Relaxed structures from a DFT study of C on O's site next to F on O's site in ZrO2 (P21/c)

They can include metastable forms and reference structures, such as a clean host or a free molecule. Learned potentials proposed many of the starting structures, and made any amorphous part.

A periodic cell (CFO94Zr48, charge -1), relaxed in HSE06:
144
Lattice="-4.2653 -10.3944 -5.2491 4.2653 -10.3944 5.2491 -11.1837 5.1972 5.2491" pbc="T T T"
Zr -3.361 -10.186 -3.717
O -4.944 -9.06 -2.746
O -4.496 -11.725 -2.504
O -4.475 -6.535 -2.501
O -2.588 -14.676 -1.858
O -7.77 -9.532 -1.836
O -2.618 -9.499 -1.835
O -2.623 -4.314 -1.826
Zr -6.083 -10.596 -1.527
Zr -6.052 -5.423 -1.523
Zr -3.803 -13.198 -1.109
Zr -3.824 -8.025 -1.097
Zr -9.041 -7.922 -1.052
O -2.096 -17.296 -0.802
O -7.249 -12.113 -0.785
O -2.106 -12.081 -0.779
O -7.22 -6.92 -0.812
O -2.109 -6.919 -0.791
F -12.609 -6.797 -0.81
O -0.23 -19.532 -0.121
O -5.365 -14.326 -0.136
O -0.232 -14.329 -0.114
O -10.56 -9.205 -0.083
O -5.373 -9.136 -0.117
O -0.227 -9.129 -0.123
O -0.283 -3.952 -0.136
O -5.384 -3.936 -0.116
C -10.171 -6.455 0.05
O -4.919 -11.66 0.126
O -4.911 -6.464 0.126
O -3.035 -13.88 0.768
O -8.177 -8.725 0.788
O -3.041 -8.7 0.787
O -13.352 -3.49 0.798
O -8.182 -3.496 0.769
O -3.06 -3.493 0.794
Zr -1.336 -17.977 1.098
Zr -6.48 -12.771 1.091
Zr -1.342 -12.765 1.105
Zr -11.581 -7.577 1.148
Zr -6.508 -7.575 1.093
Zr -1.334 -7.577 1.094
Zr -11.626 -2.38 1.089
Zr -6.498 -2.377 1.107
Zr -1.363 -2.372 1.111
Zr -4.224 -15.379 1.495
Zr 0.888 -15.374 1.53
Zr -9.386 -10.183 1.52
Zr -4.248 -10.172 1.528
Zr 0.899 -10.172 1.525
Zr -9.443 -5.012 1.465
Zr -4.259 -4.983 1.529
Zr 0.922 -4.969 1.511
Zr -4.257 0.242 1.559
O -2.511 -16.467 1.809
O -7.688 -11.313 1.843
O -2.544 -11.293 1.849
O -12.874 -6.114 1.846
O -7.679 -6.089 1.837
O -2.541 -6.096 1.827
O -7.706 -0.897 1.845
O -2.554 -0.896 1.824
O -5.786 -14.251 2.491
O -0.67 -14.247 2.507
O -10.939 -9.071 2.533
O -5.815 -9.058 2.506
O -0.67 -9.055 2.504
O -10.992 -3.871 2.494
O -5.818 -3.86 2.512
O -0.659 -3.861 2.49
O -5.854 1.354 2.519
O -5.309 -16.903 2.629
O -10.514 -11.741 2.749
O -5.354 -11.722 2.744
O -5.355 -6.527 2.749
O -0.205 -6.532 2.726
O -10.514 -1.343 2.737
O -0.213 -11.72 2.758
O -10.529 -6.538 2.798
O -5.376 -1.332 2.759
O -8.651 -14.706 3.435
O -3.468 -14.682 3.389
O -8.624 -9.495 3.416
O -3.479 -9.48 3.408
O 1.654 -9.504 3.421
O -8.641 -4.302 3.445
O -3.482 -4.297 3.405
O -8.641 0.95 3.397
Zr -6.822 -15.739 3.696
Zr -12.074 -10.616 3.723
Zr -6.926 -10.611 3.727
Zr -1.774 -10.601 3.733
Zr -12.088 -5.413 3.72
Zr -6.949 -5.41 3.717
Zr -1.774 -5.412 3.705
Zr -12.113 -0.258 3.71
Zr -6.932 -0.215 3.736
Zr -4.659 -13.196 4.149
Zr -4.693 -8.006 4.148
Zr 0.459 -8.007 4.146
Zr -9.834 -2.831 4.138
Zr -9.973 2.307 4.134
Zr -9.83 -13.224 4.156
Zr 0.447 -13.212 4.157
Zr -9.84 -8.024 4.161
Zr -4.697 -2.827 4.158
O -8.144 -12.079 4.465
O -2.977 -12.068 4.473
O 2.161 -12.108 4.451
O -8.136 -6.902 4.465
O -2.992 -6.873 4.468
O -8.141 -1.688 4.469
O -6.267 -14.196 5.094
O -6.268 -9.108 5.129
O -1.111 -9.119 5.133
O -6.26 -3.936 5.136
O -0.642 -6.455 5.32
O -10.959 -11.658 5.373
O -0.655 -11.654 5.383
O -5.797 -11.616 5.364
O -10.96 -6.461 5.39
O -5.805 -6.459 5.377
O -10.958 -1.261 5.36
O -5.788 -1.301 5.38
O -10.975 3.916 5.368
O -9.087 -8.693 6.049
O -3.924 -8.703 6.017
O 1.214 -8.679 6.039
O -3.909 -3.533 6.04
O -9.105 1.697 5.961
O -9.09 -3.482 6.052
Zr -7.381 -7.571 6.338
Zr -2.216 -7.566 6.339
Zr -7.368 -2.387 6.351
Zr -5.126 -10.162 6.767
Zr -5.12 -4.992 6.797
O -8.591 -11.294 7.083
O -3.456 -6.158 7.144
O -8.583 -6.086 7.078
O -8.566 -0.889 7.083
O -6.736 -9.084 7.75
O -6.707 -3.879 7.753
O -6.275 -6.561 7.995
Zr -7.827 -5.416 8.974

A periodic cell (CFO94Zr48, charge -1), relaxed in DD-r2SCAN (20.6% exact exchange):
144
Lattice="-4.2734 -10.3983 -5.2344 4.2734 -10.3983 5.2344 -11.1317 5.1992 5.2344" pbc="T T T"
Zr -3.369 -10.196 -3.706
O -4.949 -9.062 -2.731
O -4.486 -11.733 -2.502
O -4.464 -6.541 -2.501
O -2.604 -14.705 -1.833
O -7.775 -9.564 -1.809
O -2.636 -9.528 -1.809
O -2.642 -4.343 -1.799
Zr -6.07 -10.596 -1.521
Zr -6.039 -5.421 -1.519
Zr -3.798 -13.199 -1.106
Zr -3.819 -8.024 -1.094
Zr -9.014 -7.925 -1.055
O -2.075 -17.329 -0.821
O -7.213 -12.144 -0.805
O -2.085 -12.111 -0.795
O -7.184 -6.948 -0.831
O -2.086 -6.949 -0.811
F -12.559 -6.826 -0.827
O -0.238 -19.542 -0.114
O -5.357 -14.335 -0.131
O -0.24 -14.337 -0.108
O -10.536 -9.211 -0.081
O -5.364 -9.143 -0.111
O -0.234 -9.135 -0.117
O -0.29 -3.956 -0.129
O -5.375 -3.941 -0.11
O -10.509 -3.807 -0.15
C -10.137 -6.457 0.047
O -4.898 -11.663 0.118
O -4.889 -6.465 0.119
O -3.042 -13.861 0.787
O -8.163 -8.71 0.805
O -3.046 -8.678 0.806
O -13.328 -3.47 0.818
O -8.172 -3.477 0.786
O -3.066 -3.469 0.814
Zr -1.327 -17.989 1.095
Zr -6.455 -12.783 1.088
Zr -1.332 -12.776 1.102
Zr -11.545 -7.584 1.143
Zr -6.483 -7.584 1.091
Zr -1.324 -7.586 1.091
Zr -11.589 -2.387 1.086
Zr -6.474 -2.385 1.104
Zr -1.354 -2.379 1.108
Zr -4.207 -15.39 1.49
Zr 0.89 -15.386 1.526
Zr -9.356 -10.193 1.515
Zr -4.231 -10.181 1.523
Zr 0.901 -10.182 1.52
Zr -9.411 -5.02 1.463
Zr -4.242 -4.991 1.524
Zr 0.924 -4.978 1.507
Zr -4.24 0.235 1.552
O -2.478 -16.449 1.782
O -7.643 -11.297 1.817
O -2.512 -11.273 1.822
O -12.821 -6.1 1.825
O -7.633 -6.07 1.814
O -2.508 -6.074 1.799
O -7.66 -0.877 1.819
O -2.52 -0.869 1.796
O -5.765 -14.255 2.488
O -0.665 -14.252 2.507
O -10.904 -9.074 2.531
O -5.796 -9.061 2.505
O -0.664 -9.057 2.503
O -10.958 -3.871 2.493
O -5.799 -3.861 2.511
O -0.654 -3.862 2.489
O -5.833 1.356 2.514
O -5.278 -16.914 2.617
O -10.465 -11.749 2.735
O -5.321 -11.73 2.73
O -0.194 -11.728 2.744
O -5.322 -6.533 2.735
O -0.186 -6.538 2.712
O -10.465 -1.345 2.723
O -5.342 -1.337 2.744
O -10.483 -6.542 2.786
O -8.632 -14.739 3.449
O -3.461 -14.712 3.398
O -8.603 -9.523 3.427
O -3.473 -9.509 3.418
O 1.645 -9.535 3.433
O -3.475 -4.324 3.415
O -8.615 0.932 3.402
O -8.621 -4.329 3.459
Zr -6.791 -15.745 3.69
Zr -12.023 -10.616 3.712
Zr -6.891 -10.611 3.715
Zr -1.753 -10.601 3.722
Zr -12.038 -5.411 3.711
Zr -6.913 -5.409 3.707
Zr -1.752 -5.41 3.694
Zr -12.063 -0.254 3.7
Zr -6.896 -0.211 3.725
Zr -9.788 -13.225 4.145
Zr -4.632 -13.197 4.136
Zr 0.46 -13.212 4.145
Zr -9.798 -8.022 4.149
Zr -4.664 -8.006 4.135
Zr 0.474 -8.007 4.133
Zr -9.792 -2.827 4.126
Zr -4.668 -2.825 4.146
Zr -9.932 2.311 4.124
O -8.088 -12.107 4.433
O -2.932 -12.099 4.439
O 2.192 -12.14 4.417
O -8.079 -6.931 4.433
O -2.949 -6.9 4.433
O -8.085 -1.711 4.437
O -6.238 -9.116 5.121
O -1.094 -9.126 5.122
O -6.23 -3.94 5.128
O -5.752 -11.621 5.342
O -0.612 -6.456 5.299
O -10.898 -1.26 5.338
O -10.916 3.919 5.348
O -10.899 -11.661 5.351
O -0.624 -11.657 5.362
O -10.9 -6.462 5.369
O -5.761 -6.461 5.356
O -5.744 -1.3 5.358
O -3.904 -8.687 6.016
O 1.216 -8.658 6.044
O -3.89 -3.515 6.043
O -9.07 1.714 5.959
O -9.056 -8.672 6.054
O -9.059 -3.459 6.057
Zr -7.335 -7.58 6.32
Zr -2.183 -7.576 6.319
Zr -7.322 -2.394 6.334
Zr -5.086 -10.173 6.746
Zr -5.083 -5.001 6.778
O -8.522 -11.274 7.043
O -8.512 -6.064 7.038
O -8.496 -0.868 7.044
O -3.406 -6.144 7.107
O -6.695 -9.087 7.734
O -6.665 -3.879 7.738
O -6.219 -6.567 7.967
Zr -7.768 -5.414 8.949

A periodic cell (CFO94Zr48, charge -1), relaxed in r2SCAN:
144
Lattice="-4.2817 -10.4501 -5.2588 4.2817 -10.4501 5.2588 -11.1779 5.2251 5.2588" pbc="T T T"
Zr -3.377 -10.243 -3.726
O -4.966 -9.107 -2.745
O -4.495 -11.793 -2.513
O -4.473 -6.575 -2.511
O -2.611 -14.782 -1.836
O -7.801 -9.615 -1.812
O -2.643 -9.58 -1.812
O -2.649 -4.367 -1.802
Zr -6.088 -10.653 -1.526
Zr -6.056 -5.453 -1.524
Zr -3.812 -13.27 -1.113
Zr -3.833 -8.069 -1.101
Zr -9.049 -7.966 -1.061
O -2.081 -17.418 -0.829
O -7.237 -12.209 -0.813
O -2.091 -12.176 -0.805
O -7.21 -6.984 -0.839
O -2.093 -6.988 -0.82
F -12.595 -6.868 -0.836
O -10.55 -3.828 -0.151
O -0.242 -19.64 -0.116
O -5.38 -14.407 -0.132
O -0.244 -14.409 -0.109
O -10.579 -9.255 -0.082
O -5.387 -9.189 -0.112
O -0.238 -9.181 -0.118
O -5.397 -3.961 -0.112
O -0.295 -3.977 -0.131
C -10.167 -6.488 0.048
O -4.912 -11.72 0.12
O -4.903 -6.497 0.12
O -3.054 -13.926 0.796
O -8.195 -8.748 0.815
O -3.059 -8.718 0.815
O -13.376 -3.484 0.826
O -8.202 -3.491 0.794
O -3.078 -3.483 0.823
Zr -1.331 -18.075 1.102
Zr -6.478 -12.842 1.095
Zr -1.336 -12.835 1.109
Zr -6.505 -7.617 1.098
Zr -1.328 -7.619 1.098
Zr -11.629 -2.395 1.094
Zr -6.497 -2.392 1.111
Zr -1.357 -2.386 1.115
Zr -11.586 -7.618 1.15
Zr -4.225 -15.463 1.495
Zr 0.889 -15.458 1.531
Zr -9.393 -10.239 1.52
Zr -4.25 -10.228 1.528
Zr 0.901 -10.228 1.525
Zr -9.448 -5.039 1.469
Zr -4.261 -5.011 1.529
Zr 0.923 -4.997 1.512
Zr -4.259 0.241 1.558
O -2.489 -16.529 1.785
O -7.672 -11.349 1.821
O -2.522 -11.325 1.826
O -12.867 -6.127 1.828
O -7.663 -6.097 1.817
O -2.519 -6.1 1.802
O -7.689 -0.877 1.822
O -2.531 -0.87 1.8
O -5.792 -14.325 2.499
O -0.675 -14.322 2.517
O -10.95 -9.118 2.542
O -5.824 -9.105 2.515
O -0.674 -9.102 2.513
O -11.005 -3.89 2.504
O -5.827 -3.879 2.521
O -0.664 -3.88 2.499
O -5.861 1.364 2.526
O -5.296 -16.999 2.632
O -10.502 -11.808 2.749
O -5.34 -11.789 2.744
O -5.341 -6.566 2.748
O -0.187 -6.572 2.727
O -10.503 -1.353 2.737
O -0.195 -11.787 2.758
O -10.52 -6.575 2.798
O -5.361 -1.344 2.758
O -3.478 -14.789 3.419
O -8.639 -9.574 3.448
O -3.49 -9.561 3.439
O -3.493 -4.349 3.436
O -8.652 0.932 3.423
O -8.668 -14.817 3.471
O 1.647 -9.585 3.454
O -8.656 -4.354 3.479
Zr -6.817 -15.824 3.706
Zr -12.069 -10.674 3.732
Zr -6.918 -10.669 3.735
Zr -1.761 -10.659 3.742
Zr -12.084 -5.443 3.731
Zr -6.94 -5.44 3.727
Zr -1.762 -5.442 3.713
Zr -12.109 -0.26 3.719
Zr -6.923 -0.217 3.744
Zr -9.834 -2.846 4.144
Zr -9.974 2.318 4.141
Zr -9.83 -13.296 4.162
Zr -4.654 -13.268 4.153
Zr 0.455 -13.283 4.163
Zr -9.84 -8.068 4.167
Zr -4.688 -8.051 4.152
Zr 0.468 -8.051 4.151
Zr -4.692 -2.843 4.163
O -8.122 -12.171 4.448
O 2.194 -12.203 4.433
O -8.113 -6.968 4.448
O -2.964 -6.939 4.447
O -2.947 -12.163 4.454
O -8.12 -1.722 4.453
O -6.27 -9.162 5.143
O -1.108 -9.172 5.145
O -6.262 -3.96 5.151
O -0.618 -6.487 5.326
O -10.941 -11.719 5.377
O -5.776 -11.679 5.368
O -0.63 -11.714 5.388
O -10.942 -6.493 5.394
O -5.785 -6.492 5.381
O -10.941 -1.265 5.364
O -5.768 -1.304 5.384
O -10.957 3.94 5.374
O -3.927 -8.725 6.05
O -9.11 1.726 5.992
O -9.097 -8.712 6.086
O 1.212 -8.698 6.077
O -9.099 -3.474 6.089
O -3.913 -3.528 6.077
Zr -7.367 -7.613 6.352
Zr -2.197 -7.609 6.351
Zr -7.354 -2.401 6.365
Zr -5.115 -10.218 6.776
Zr -5.112 -5.02 6.807
O -8.561 -11.327 7.07
O -3.426 -6.168 7.132
O -8.551 -6.091 7.066
O -8.536 -0.87 7.072
O -6.733 -9.132 7.768
O -6.702 -3.897 7.773
O -6.247 -6.6 8.005
Zr -7.805 -5.446 8.993
